Relaxed surfaces of Ca2TaN3 (C2/c)

Miller indices refer to the conventional cell with roughly a = 5.8 Å, b = 10.6 Å, c = 11.8 Å, beta = 88.0°. A slab's termination, or an adsorbate's site, needn't be the most stable one. Unless it was free, the lattice is the bulk crystal's, which may come from another functional.

A (101) slab (32 Ca, 48 N and 16 Ta atoms), relaxed in r2SCAN:
96
Lattice="10.6619 0 0 0 13.0635 0 0 0 24.7196" pbc="T T F"
Ta 0.146 1.965 7.452
Ta 5.185 8.497 7.452
N 9.817 3.497 7.632
N 6.176 10.028 7.632
N 1.765 2.389 8.244
Ca 4.142 2.792 8.193
N 3.566 8.921 8.244
Ca 1.189 9.323 8.193
N 5.586 0.508 8.37
Ca 7.578 1.997 8.351
Ca 1.28 4.83 8.449
N 10.406 7.04 8.37
Ca 8.415 8.529 8.351
Ca 4.051 11.361 8.449
N 9.748 0.699 8.5
N 3.584 5.167 8.463
N 6.245 7.231 8.5
N 1.747 11.699 8.463
N 6.427 4.014 8.744
N 9.566 10.545 8.744
Ca 8.597 5.136 8.832
Ca 7.396 11.668 8.832
Ta 5.32 5.521 9.083
Ta 0.011 12.053 9.083
Ca 2.173 1.055 10.248
Ca 3.158 7.587 10.248
Ta 5.385 0.749 10.253
Ta 10.608 7.281 10.253
N 4.287 2.285 10.499
N 1.044 8.816 10.499
N 7.188 1.163 10.827
N 8.805 7.695 10.827
Ca 9.512 1.598 10.876
N 8.961 4.039 10.907
Ca 6.481 8.129 10.876
N 7.032 10.571 10.907
N 5.165 5.746 11.048
N 1.118 5.782 10.992
N 0.166 12.278 11.048
N 4.213 12.314 10.992
Ca 6.664 3.497 11.259
Ca 9.329 10.029 11.259
N 1.043 2.762 11.497
N 4.288 9.294 11.497
Ca 3.181 3.955 11.665
Ta 0.003 4.321 11.722
Ca 2.15 10.486 11.665
Ta 5.328 10.853 11.722
Ta 5.334 6.067 12.998
Ta 10.659 12.599 12.998
Ca 8.512 6.434 13.055
Ca 7.481 12.965 13.055
N 9.619 1.095 13.223
N 6.374 7.626 13.223
Ca 3.998 0.36 13.461
Ca 1.333 6.891 13.461
N 6.449 4.606 13.728
N 10.496 4.642 13.672
N 9.544 11.138 13.728
N 5.497 11.174 13.672
Ca 1.15 2.259 13.843
N 3.63 6.349 13.813
Ca 4.181 8.791 13.843
N 1.701 12.881 13.813
N 3.474 2.694 13.893
N 1.857 9.225 13.893
N 6.375 1.572 14.22
N 9.618 8.104 14.22
Ca 8.489 2.802 14.472
Ta 5.277 3.108 14.467
Ca 7.504 9.333 14.472
Ta 0.054 9.639 14.467
Ta 10.651 4.867 15.637
Ta 5.342 11.399 15.637
Ca 3.266 5.252 15.887
Ca 2.065 11.784 15.887
N 1.096 6.375 15.975
N 4.235 12.907 15.975
N 0.914 3.157 16.22
N 4.417 9.689 16.22
N 5.076 3.349 16.35
N 8.915 5.221 16.257
Ca 6.611 5.559 16.27
N 0.255 9.88 16.35
N 7.078 11.753 16.257
Ca 9.382 12.09 16.27
Ca 3.084 1.859 16.369
Ca 2.247 8.391 16.369
Ca 6.52 1.065 16.526
N 8.897 1.467 16.476
Ca 9.473 7.597 16.526
N 7.096 7.999 16.476
N 0.845 0.36 17.087
N 4.486 6.892 17.087
Ta 10.516 1.891 17.267
Ta 5.477 8.423 17.267

A (010) slab (16 Ca, 24 N and 8 Ta atoms), relaxed in RPBE:
48
Lattice="6.0134 0 0 0.7343 12.2602 0 0 0 24.7969" pbc="T T F"
Ca 4.646 1.481 7.653
Ca 1.735 4.649 7.653
N 0.878 1.321 7.973
N 5.502 4.809 7.973
Ca 4.746 7.011 8.509
Ca 2.369 11.38 8.509
N 2.373 6.534 8.661
N 0.551 9.195 8.72
N 4.742 11.856 8.661
N 3.19 3.065 9.391
Ta 1.508 1.993 9.657
Ta 4.873 4.137 9.657
Ta 1.907 8.099 9.662
Ta 5.207 10.291 9.662
N 3.557 9.195 9.817
N 0.184 3.065 10.723
N 1.855 0.479 10.771
N 4.525 5.651 10.771
Ca 4.348 0.911 11.013
Ca 2.032 5.219 11.013
N 1.364 7.544 11.443
N 5.751 10.847 11.443
Ca 4.984 7.77 11.859
Ca 2.131 10.62 11.859
Ca 1.61 1.64 12.938
Ca 4.771 4.49 12.938
N 4.004 1.414 13.354
N 2.377 4.716 13.354
Ca 1.709 7.042 13.784
Ca 5.406 11.349 13.784
N 5.229 6.609 14.026
N 1.886 11.781 14.026
N 3.557 9.195 14.074
N 0.184 3.065 14.98
Ta 4.547 1.969 15.135
Ta 1.834 4.161 15.135
Ta 4.882 8.123 15.14
Ta 2.233 10.267 15.14
N 0.551 9.195 15.406
N 5.013 0.404 16.136
N 3.19 3.065 16.077
N 1.368 5.726 16.136
Ca 1.372 0.88 16.288
Ca 5.008 5.25 16.288
N 4.252 7.451 16.824
N 2.863 10.939 16.824
Ca 2.006 7.611 17.144
Ca 5.109 10.779 17.144

A (010) slab with H added as an adsorbate (16 Ca, 1 H, 24 N and 8 Ta atoms, net moment 0.2 μB), relaxed in RPBE with the first 30 atoms held:
49
Lattice="6.0134 0 0 0.7343 12.2602 0 0 0 24.7969" pbc="T T F"
Ca 4.646 1.481 6.403
Ca 1.735 4.649 6.403
N 0.878 1.321 6.723
N 5.502 4.809 6.723
Ca 4.746 7.011 7.259
Ca 2.369 11.38 7.259
N 2.373 6.534 7.411
N 4.742 11.856 7.411
N 0.551 9.195 7.47
N 3.19 3.065 8.141
Ta 1.508 1.993 8.407
Ta 4.873 4.137 8.407
Ta 1.907 8.099 8.412
Ta 5.207 10.291 8.412
N 3.557 9.195 8.567
N 1.855 0.479 9.521
N 0.184 3.065 9.473
N 4.525 5.651 9.521
Ca 4.348 0.911 9.763
Ca 2.032 5.219 9.763
N 1.364 7.544 10.193
N 5.751 10.847 10.193
Ca 4.984 7.77 10.609
Ca 2.131 10.62 10.609
Ca 1.61 1.64 11.688
Ca 4.771 4.49 11.688
N 4.004 1.414 12.104
N 2.377 4.716 12.104
Ca 1.709 7.042 12.534
Ca 5.406 11.349 12.534
N 5.223 6.61 12.801
N 3.598 9.132 12.819
N 1.895 11.718 12.792
N 0.405 2.872 13.74
Ta 4.651 1.965 13.864
Ta 1.941 4.144 13.888
Ta 4.899 8.093 13.907
Ta 2.257 10.189 13.878
N 0.555 9.098 14.152
N 3.49 3.282 14.783
N 5 0.396 14.897
N 1.373 5.693 14.863
Ca 1.379 0.783 15.011
Ca 5.09 5.12 15.149
N 2.907 10.854 15.531
N 4.251 7.337 15.676
Ca 1.888 7.541 16.018
Ca 5.122 10.854 16.063
H 4.603 7.783 16.544

A (010) slab with H added as an adsorbate (16 Ca, 1 H, 24 N and 8 Ta atoms, net moment 0.2 μB), relaxed in RPBE with the first 30 atoms held:
49
Lattice="6.0134 0 0 0.7343 12.2602 0 0 0 24.7969" pbc="T T F"
Ca 4.646 1.481 6.403
Ca 1.735 4.649 6.403
N 0.878 1.321 6.723
N 5.502 4.809 6.723
Ca 4.746 7.011 7.259
Ca 2.369 11.38 7.259
N 2.373 6.534 7.411
N 4.742 11.856 7.411
N 0.551 9.195 7.47
N 3.19 3.065 8.141
Ta 1.508 1.993 8.407
Ta 4.873 4.137 8.407
Ta 1.907 8.099 8.412
Ta 5.207 10.291 8.412
N 3.557 9.195 8.567
N 1.855 0.479 9.521
N 0.184 3.065 9.473
N 4.525 5.651 9.521
Ca 4.348 0.911 9.763
Ca 2.032 5.219 9.763
N 1.364 7.544 10.193
N 5.751 10.847 10.193
Ca 4.984 7.77 10.609
Ca 2.131 10.62 10.609
Ca 1.61 1.64 11.688
Ca 4.771 4.49 11.688
N 4.004 1.414 12.104
N 2.377 4.716 12.104
Ca 1.709 7.042 12.534
Ca 5.406 11.349 12.534
N 3.548 9.311 12.683
N 5.216 6.656 12.787
N 1.792 11.892 12.867
N 5.881 3.383 13.719
Ta 1.706 4.183 13.849
Ta 4.857 8.247 13.784
Ta 2.236 10.305 13.846
Ta 4.427 2.041 13.862
N 6.54 9.286 14.066
N 2.852 2.786 14.71
N 1.473 5.769 14.879
Ca 5.036 5.468 15.025
N 4.973 0.513 15.098
Ca 1.381 0.824 15.168
N 4.272 7.698 15.519
N 2.911 10.912 15.526
H 4.502 0.85 15.962
Ca 2.037 7.708 15.994
Ca 5.062 10.45 16.04

A (010) slab with H added as an adsorbate (16 Ca, 1 H, 24 N and 8 Ta atoms, net moment 1 μB), relaxed in RPBE with the first 30 atoms held:
49
Lattice="6.0134 0 0 0.7343 12.2602 0 0 0 24.7969" pbc="T T F"
Ca 4.646 1.481 6.403
Ca 1.735 4.649 6.403
N 0.878 1.321 6.723
N 5.502 4.809 6.723
Ca 4.746 7.011 7.259
Ca 2.369 11.38 7.259
N 2.373 6.534 7.411
N 4.742 11.856 7.411
N 0.551 9.195 7.47
N 3.19 3.065 8.141
Ta 1.508 1.993 8.407
Ta 4.873 4.137 8.407
Ta 1.907 8.099 8.412
Ta 5.207 10.291 8.412
N 3.557 9.195 8.567
N 1.855 0.479 9.521
N 0.184 3.065 9.473
N 4.525 5.651 9.521
Ca 4.348 0.911 9.763
Ca 2.032 5.219 9.763
N 1.364 7.544 10.193
N 5.751 10.847 10.193
Ca 4.984 7.77 10.609
Ca 2.131 10.62 10.609
Ca 1.61 1.64 11.688
Ca 4.771 4.49 11.688
N 4.004 1.414 12.104
N 2.377 4.716 12.104
Ca 1.709 7.042 12.534
Ca 5.406 11.349 12.534
N 3.564 9.149 12.624
N 5.254 6.568 12.763
N 1.882 11.746 12.763
N 0.463 2.787 13.716
Ta 4.844 8.124 13.796
Ta 2.273 10.176 13.784
Ta 4.674 1.955 13.87
Ta 1.922 4.144 13.892
N 0.556 9.147 14.075
N 3.517 3.324 14.741
N 4.986 0.368 14.894
N 1.321 5.69 14.874
Ca 1.42 0.735 15.001
Ca 4.98 5.307 15.13
N 4.09 7.489 15.428
N 3.007 10.823 15.418
Ca 1.823 7.759 16.024
Ca 5.274 10.562 16.03
H 6.556 9.155 17.336

A (010) slab (16 Ca, 24 N and 8 Ta atoms), relaxed in RPBE with the first 30 atoms held:
48
Lattice="6.0134 0 0 0.7343 12.2602 0 0 0 24.7969" pbc="T T F"
Ca 4.646 1.481 6.403
Ca 1.735 4.649 6.403
N 0.878 1.321 6.723
N 5.502 4.809 6.723
Ca 4.746 7.011 7.259
Ca 2.369 11.38 7.259
N 2.373 6.534 7.411
N 4.742 11.856 7.411
N 0.551 9.195 7.47
N 3.19 3.065 8.141
Ta 1.508 1.993 8.407
Ta 4.873 4.137 8.407
Ta 1.907 8.099 8.412
Ta 5.207 10.291 8.412
N 3.557 9.195 8.567
N 1.855 0.479 9.521
N 0.184 3.065 9.473
N 4.525 5.651 9.521
Ca 4.348 0.911 9.763
Ca 2.032 5.219 9.763
N 1.364 7.544 10.193
N 5.751 10.847 10.193
Ca 4.984 7.77 10.609
Ca 2.131 10.62 10.609
Ca 1.61 1.64 11.688
Ca 4.771 4.49 11.688
N 4.004 1.414 12.104
N 2.377 4.716 12.104
Ca 1.709 7.042 12.534
Ca 5.406 11.349 12.534
N 5.24 6.578 12.772
N 3.566 9.158 12.8
N 1.882 11.744 12.787
N 0.437 2.819 13.738
Ta 4.656 1.96 13.867
Ta 1.943 4.135 13.89
Ta 4.885 8.09 13.877
Ta 2.236 10.209 13.873
N 0.56 9.143 14.127
N 3.515 3.304 14.767
N 4.948 0.374 14.903
N 1.382 5.677 14.883
Ca 1.372 0.782 15.011
Ca 5.056 5.242 15.088
N 4.267 7.453 15.58
N 2.842 10.853 15.577
Ca 2.02 7.573 15.89
Ca 5.09 10.71 15.892
